Relaxed crystal structures

CrSe (P4/nmm), relaxed in LDA:
{"group": "P4/nmm", "origin": 2, "cell": {"a": 3.439, "c": 5.931}, "sites": [["Cr", "2a", 0.75, 0.25, 0], ["Se", "2c", 0.25, 0.25, 0.2782]]}
